Relaxed structures from a DFT study of interstitial C at the asymmetric 52.2° grain boundary (3 -4 0)/(2 -11 10) (Σ75) in bcc Mo

They can include metastable forms and reference structures, such as a clean host or a free molecule. Learned potentials proposed many of the starting structures, and made any amorphous part.

The boundary with its guests taken out again (Mo294), relaxed in r2SCAN:
294
Lattice="9.4523 0 0.0054 -3.1508 15.7539 -0.0028 2.779 -1.0658 31.342" pbc="T T T"
Mo -1.575 7.877 0
Mo 1.575 7.876 0.005
Mo 0.03 5.672 0.308
Mo 3.179 5.676 0.3
Mo 6.327 5.672 0.301
Mo 1.614 3.466 0.607
Mo 4.763 3.466 0.61
Mo 7.914 3.464 0.616
Mo 0.013 1.252 0.932
Mo 3.171 1.252 0.928
Mo 6.312 1.252 0.932
Mo -1.594 14.807 1.268
Mo 1.553 14.809 1.284
Mo 4.701 14.809 1.274
Mo -0.043 12.622 1.591
Mo 3.102 12.613 1.603
Mo 6.255 12.619 1.588
Mo -1.621 10.402 1.889
Mo 1.537 10.403 1.91
Mo 4.682 10.406 1.904
Mo 0.004 8.178 2.204
Mo 3.152 8.179 2.218
Mo 6.288 8.177 2.206
Mo 1.618 5.975 2.532
Mo 4.764 5.99 2.527
Mo 7.919 5.981 2.524
Mo 0.06 3.797 2.805
Mo 3.213 3.803 2.795
Mo 6.363 3.804 2.801
Mo 1.621 1.564 3.086
Mo 4.77 1.564 3.111
Mo 7.906 1.554 3.114
Mo -0.043 15.105 3.521
Mo 3.093 15.11 3.53
Mo 6.252 15.107 3.494
Mo -1.658 12.944 3.794
Mo 1.488 12.973 3.837
Mo 4.639 12.962 3.812
Mo 3.066 10.717 4.094
Mo 6.21 10.745 4.068
Mo -0.085 10.751 4.056
Mo 7.844 8.471 4.34
Mo 1.61 8.451 4.404
Mo 4.703 8.486 4.426
Mo 0.087 6.242 4.807
Mo 3.238 6.273 4.783
Mo 6.393 6.254 4.78
Mo 1.717 4.094 5.023
Mo 4.864 4.123 5.004
Mo 8.017 4.108 5.025
Mo 0.135 1.88 5.162
Mo 3.28 1.891 5.174
Mo 6.41 1.898 5.2
Mo -1.738 15.409 5.725
Mo 4.503 15.369 5.858
Mo 1.374 15.389 6.045
Mo 2.902 13.231 6.111
Mo -0.239 13.254 6.135
Mo 6.101 13.319 6.101
Mo 1.393 11.012 6.2
Mo 4.554 11.102 6.212
Mo 7.668 11.067 6.208
Mo -0.097 8.785 6.318
Mo 6.263 8.745 6.455
Mo 3.184 8.734 6.648
Mo 4.956 6.555 7.122
Mo 8.217 1.898 7.212
Mo 0.292 4.173 7.25
Mo 3.468 4.296 7.216
Mo 1.808 6.385 7.227
Mo 8.129 6.581 7.203
Mo 1.984 1.897 7.263
Mo 5.121 2.176 7.327
Mo 6.651 4.406 7.286
Mo 1.089 8.803 8.388
Mo 7.849 9.459 8.425
Mo 2.645 11.049 8.449
Mo 5.221 10.16 8.451
Mo -0.043 11.683 8.495
Mo 6.783 12.389 8.501
Mo 4.199 13.22 8.49
Mo 1.488 13.909 8.582
Mo -1.153 14.681 8.584
Mo 5.68 15.401 8.721
Mo 6.17 0.309 8.93
Mo 3.476 1.017 9.203
Mo 0.713 1.913 9.391
Mo 7.556 2.714 9.444
Mo 2.287 4.104 9.533
Mo 4.937 3.387 9.558
Mo 9.127 4.915 9.65
Mo 6.503 5.615 9.699
Mo 3.927 6.294 9.694
Mo 1.376 6.958 10.094
Mo 8.243 7.72 10.19
Mo 5.619 8.416 10.224
Mo 3.062 9.209 10.397
Mo 0.432 10.01 10.58
Mo 7.257 10.715 10.632
Mo 4.638 11.452 10.671
Mo 2.01 12.214 10.746
Mo -0.644 12.936 10.796
Mo 6.188 13.67 10.857
Mo 3.555 14.395 10.957
Mo 0.897 15.089 11.088
Mo 1.392 0.073 11.224
Mo 8.189 0.807 11.334
Mo 5.563 1.537 11.451
Mo 2.917 2.275 11.584
Mo 9.735 3.037 11.699
Mo 7.106 3.771 11.788
Mo 4.474 4.51 11.858
Mo 1.876 5.224 11.983
Mo 8.693 5.959 12.116
Mo 6.085 6.689 12.188
Mo 3.493 7.435 12.312
Mo 0.879 8.174 12.466
Mo 7.707 8.915 12.562
Mo 5.114 9.649 12.657
Mo 2.515 10.4 12.764
Mo -0.124 11.152 12.869
Mo 6.695 11.89 12.948
Mo 4.076 12.615 13.033
Mo 1.437 13.344 13.131
Mo -1.204 14.08 13.228
Mo 5.61 14.803 13.329
Mo 6.121 -0.226 13.438
Mo 3.489 0.509 13.551
Mo 10.295 1.237 13.66
Mo 7.658 1.97 13.767
Mo 5.032 2.708 13.875
Mo 2.411 3.445 13.979
Mo 9.232 4.18 14.086
Mo 6.604 4.915 14.193
Mo 3.998 5.653 14.292
Mo 1.385 6.388 14.413
Mo 8.213 7.125 14.523
Mo 5.6 7.867 14.628
Mo 2.997 8.609 14.739
Mo 0.375 9.351 14.849
Mo 7.2 10.089 14.956
Mo 4.585 10.828 15.056
Mo 1.964 11.564 15.159
Mo -0.668 12.299 15.26
Mo 6.153 13.031 15.36
Mo 3.52 13.762 15.46
Mo 0.886 14.491 15.564
Mo 1.399 -0.534 15.67
Mo 8.213 0.195 15.776
Mo 5.579 0.924 15.881
Mo 2.946 1.655 15.98
Mo 9.767 2.387 16.081
Mo 7.134 3.122 16.181
Mo 4.513 3.858 16.284
Mo 1.899 4.597 16.384
Mo 8.723 5.335 16.491
Mo 6.102 6.078 16.601
Mo 3.499 6.819 16.712
Mo 0.886 7.562 16.817
Mo 7.714 8.298 16.927
Mo 5.101 9.033 17.048
Mo 2.495 9.771 17.147
Mo -0.134 10.506 17.254
Mo 6.688 11.242 17.361
Mo 4.066 11.979 17.466
Mo 1.44 12.716 17.573
Mo -1.196 13.449 17.68
Mo 5.61 14.177 17.789
Mo 2.977 14.912 17.902
Mo 3.489 -0.117 18.012
Mo 10.303 0.606 18.112
Mo 7.661 1.342 18.21
Mo 5.023 2.071 18.308
Mo 2.404 2.797 18.392
Mo 9.223 3.534 18.472
Mo 6.583 4.286 18.576
Mo 3.984 5.037 18.683
Mo 1.391 5.771 18.779
Mo 8.219 6.512 18.874
Mo 5.605 7.251 19.029
Mo 3.013 7.998 19.152
Mo 0.406 8.728 19.224
Mo 7.223 9.462 19.358
Mo 4.624 10.176 19.482
Mo 1.993 10.915 19.553
Mo -0.636 11.649 19.641
Mo 6.181 12.411 19.756
Mo 3.536 13.149 19.889
Mo 0.909 13.879 20.006
Mo 7.707 14.613 20.116
Mo 8.201 -0.403 20.252
Mo 5.544 0.292 20.383
Mo 2.911 1.016 20.483
Mo 9.743 1.75 20.544
Mo 7.089 2.472 20.594
Mo 4.46 3.234 20.669
Mo 1.841 3.971 20.709
Mo 8.666 4.676 20.761
Mo 6.037 5.477 20.943
Mo 3.479 6.27 21.116
Mo 0.856 6.966 21.151
Mo 7.723 7.728 21.246
Mo 5.172 8.392 21.646
Mo 2.595 9.071 21.641
Mo -0.028 9.771 21.691
Mo 6.811 10.582 21.807
Mo 4.161 11.299 21.782
Mo 1.542 11.972 21.896
Mo 8.386 12.773 21.949
Mo 5.622 13.669 22.138
Mo 2.928 14.377 22.411
Mo 3.419 -0.715 22.62
Mo 10.251 0.005 22.756
Mo 7.611 0.777 22.758
Mo 4.899 1.467 22.85
Mo 2.316 2.297 22.84
Mo 9.142 3.003 22.846
Mo 6.454 3.638 22.891
Mo 3.878 4.526 22.889
Mo 1.249 5.227 22.915
Mo 8.009 5.883 22.953
Mo 3.977 12.511 24.014
Mo 0.969 8.105 24.137
Mo 7.291 8.301 24.113
Mo 2.448 10.28 24.054
Mo 5.631 10.39 24.124
Mo 8.807 10.514 24.09
Mo 0.882 12.789 24.128
Mo 7.115 12.789 24.078
Mo 4.143 8.131 24.218
Mo 5.914 5.952 24.693
Mo 2.836 5.941 24.885
Mo 9.195 5.901 25.022
Mo 1.43 3.62 25.133
Mo 4.544 3.584 25.129
Mo 7.705 3.674 25.14
Mo 2.997 1.368 25.24
Mo 9.337 1.432 25.205
Mo 6.197 1.455 25.229
Mo 7.724 -0.703 25.295
Mo 4.595 -0.683 25.483
Mo 10.836 -0.723 25.615
Mo 2.689 12.788 26.141
Mo 5.818 12.795 26.166
Mo 8.963 12.806 26.179
Mo 1.082 10.578 26.315
Mo 4.234 10.563 26.336
Mo 7.381 10.592 26.317
Mo 9.011 8.444 26.533
Mo 2.706 8.433 26.561
Mo 5.861 8.413 26.558
Mo 4.396 6.2 26.914
Mo 7.489 6.235 26.936
Mo 1.255 6.215 27
Mo 6.032 3.97 27.246
Mo 2.888 3.941 27.272
Mo 9.183 3.935 27.285
Mo 4.459 1.725 27.529
Mo 7.61 1.713 27.503
Mo 10.757 1.742 27.546
Mo 2.846 -0.421 27.846
Mo 6.006 -0.424 27.81
Mo 9.141 -0.419 27.82
Mo 1.192 13.133 28.226
Mo 4.328 13.122 28.23
Mo 7.478 13.122 28.255
Mo 2.735 10.882 28.539
Mo 5.885 10.883 28.546
Mo 9.039 10.889 28.536
Mo 1.179 8.705 28.816
Mo 4.335 8.696 28.813
Mo 7.481 8.712 28.808
Mo 2.811 6.509 29.135
Mo 5.947 6.507 29.122
Mo 9.094 6.508 29.136
Mo 4.416 4.28 29.437
Mo 7.562 4.283 29.43
Mo 10.72 4.284 29.451
Mo 5.996 2.073 29.737
Mo 9.142 2.065 29.749
Mo 2.844 2.067 29.752
Mo 4.398 -0.123 30.066
Mo 7.545 -0.122 30.056
Mo 10.692 -0.121 30.072
Mo 2.787 13.434 30.408
Mo 5.927 13.434 30.412
Mo 9.085 13.435 30.408
Mo 1.185 11.222 30.724
Mo 4.336 11.221 30.73
Mo 7.484 11.22 30.734
Mo 2.771 9.014 31.04
Mo 5.92 9.01 31.04
Mo 9.069 9.014 31.032
Mo 7.523 6.811 31.335
